Relaxed structures: Mg3Na2P2S

Biaxial strain was applied to Mg3Na2P2S in the (001) plane. Positive strain is tensile. Indices refer to the conventional cell of the ordered crystal (P4/mmm). The atoms and the rest of the lattice relaxed, so that the only stress is the imposed one.

Mg3Na2P2S (P4/mmm), relaxed in PBEsol (VASP):
{"group": "P4/mmm", "cell": {"a": 3.847, "c": 10.138}, "sites": [["Mg", "1b", 0, 0, 0.5], ["Mg", "2h", 0.5, 0.5, 0.2624], ["Na", "2f", 0, 0.5, 0], ["P", "2g", 0, 0, 0.2161], ["S", "1d", 0.5, 0.5, 0.5]]}

Mg3Na2P2S (P4/mmm), relaxed in WC (GPAW):
{"group": "P4/mmm", "cell": {"a": 3.854, "c": 10.158}, "sites": [["Mg", "1b", 0, 0, 0.5], ["Mg", "2h", 0.5, 0.5, 0.2626], ["Na", "2f", 0, 0.5, 0], ["P", "2g", 0, 0, 0.216], ["S", "1d", 0.5, 0.5, 0.5]]}

Mg3Na2P2S (P4/mmm), relaxed in r2SCAN (GPAW):
{"group": "P4/mmm", "cell": {"a": 3.865, "c": 10.171}, "sites": [["Mg", "1b", 0, 0, 0.5], ["Mg", "2h", 0.5, 0.5, 0.2632], ["Na", "2f", 0, 0.5, 0], ["P", "2g", 0, 0, 0.215], ["S", "1d", 0.5, 0.5, 0.5]]}

Mg3Na2P2S (P4/mmm), -0.8% biaxial strain in the (001) plane, relaxed in PBEsol (VASP):
{"group": "P4/mmm", "cell": {"a": 3.816, "c": 10.17}, "sites": [["Mg", "1b", 0, 0, 0.5], ["Mg", "2h", 0.5, 0.5, 0.2625], ["Na", "2f", 0, 0.5, 0], ["P", "2g", 0, 0, 0.2157], ["S", "1d", 0.5, 0.5, 0.5]]}

Mg3Na2P2S (P4/mmm), -1.6% biaxial strain in the (001) plane, relaxed in PBEsol (VASP):
{"group": "P4/mmm", "cell": {"a": 3.785, "c": 10.203}, "sites": [["Mg", "1b", 0, 0, 0.5], ["Mg", "2h", 0.5, 0.5, 0.2625], ["Na", "2f", 0, 0.5, 0], ["P", "2g", 0, 0, 0.2153], ["S", "1d", 0.5, 0.5, 0.5]]}

Mg3Na2P2S (P4/mmm), -2.4% biaxial strain in the (001) plane, relaxed in PBEsol (VASP):
{"group": "P4/mmm", "cell": {"a": 3.755, "c": 10.236}, "sites": [["Mg", "1b", 0, 0, 0.5], ["Mg", "2h", 0.5, 0.5, 0.2625], ["Na", "2f", 0, 0.5, 0], ["P", "2g", 0, 0, 0.2148], ["S", "1d", 0.5, 0.5, 0.5]]}

Mg3Na2P2S (P4/mmm), -2.4% biaxial strain in the (001) plane, relaxed in WC (GPAW):
{"group": "P4/mmm", "cell": {"a": 3.762, "c": 10.256}, "sites": [["Mg", "1b", 0, 0, 0.5], ["Mg", "2h", 0.5, 0.5, 0.2626], ["Na", "2f", 0, 0.5, 0], ["P", "2g", 0, 0, 0.2147], ["S", "1d", 0.5, 0.5, 0.5]]}

Mg3Na2P2S (P4/mmm), -2.4% biaxial strain in the (001) plane, relaxed in r2SCAN (GPAW):
{"group": "P4/mmm", "cell": {"a": 3.772, "c": 10.267}, "sites": [["Mg", "1b", 0, 0, 0.5], ["Mg", "2h", 0.5, 0.5, 0.263], ["Na", "2f", 0, 0.5, 0], ["P", "2g", 0, 0, 0.2136], ["S", "1d", 0.5, 0.5, 0.5]]}

Mg3Na2P2S (P4/mmm), -2.4% biaxial strain in the (001) plane, other dimensions held, relaxed in PBEsol (VASP):
{"group": "P4/mmm", "cell": {"a": 3.755, "c": 10.138}, "sites": [["Mg", "1b", 0, 0, 0.5], ["Mg", "2h", 0.5, 0.5, 0.2621], ["Na", "2f", 0, 0.5, 0], ["P", "2g", 0, 0, 0.2151], ["S", "1d", 0.5, 0.5, 0.5]]}
